Relaxed point defects in CuNaS2 (C2/m)

Each is one defect in a periodic cell, named by the atoms that it adds and removes. Nearby atoms may have rearranged, and its site needn't be the most stable one. Unless it was free, the lattice is the bulk crystal's, which may come from another functional.

One Cu vacancy (Cu11Na12S24), relaxed in r2SCAN:
47
Lattice="0 10.189 0 8.0364 -5.0945 5.1541 16.9679 -20.3781 -1.3175" pbc="T T T"
Cu 8.484 -10.189 -0.659
Cu 8.484 -6.753 -0.659
Cu 8.484 -3.436 -0.659
S 16.911 -18.775 -0.284
S 16.911 -11.792 -0.284
Cu 4.269 -5.095 -0.323
Cu 4.257 -1.708 -0.321
Cu 4.257 1.708 -0.321
Cu 0 3.556 0
Cu 0 6.634 0
S 16.914 -15.284 0.242
S 12.678 -13.589 0.436
S 12.696 -10.189 0.411
S 12.678 -6.789 0.436
S 8.444 -8.466 0.748
S 8.444 -1.723 0.748
S 8.446 -5.095 0.841
S 4.232 -3.404 1.11
S 4.222 0 1.087
S 4.232 3.404 1.11
Na 18.853 -20.378 1.324
Na 18.876 -16.974 1.416
Na 18.876 -13.593 1.416
Na 14.624 -11.881 1.713
Na 14.624 -8.497 1.713
Na 14.58 -5.095 1.79
Na 10.424 -10.189 2.046
Na 10.38 -6.786 2.124
Na 10.38 -3.403 2.124
Na 6.129 -1.691 2.421
Na 6.129 1.691 2.421
Na 6.151 5.095 2.513
S 20.772 -18.687 2.727
S 20.782 -15.284 2.749
S 20.772 -11.88 2.727
S 16.558 -10.189 2.996
S 16.56 -13.56 3.089
S 16.56 -6.818 3.089
S 12.326 -8.495 3.401
S 12.309 -5.095 3.425
S 12.326 -1.694 3.401
S 8.091 0 3.595
S 8.093 -3.492 4.121
S 8.093 3.492 4.121
Cu 20.748 -16.992 4.157
Cu 20.748 -13.575 4.157
Cu 20.735 -10.189 4.16
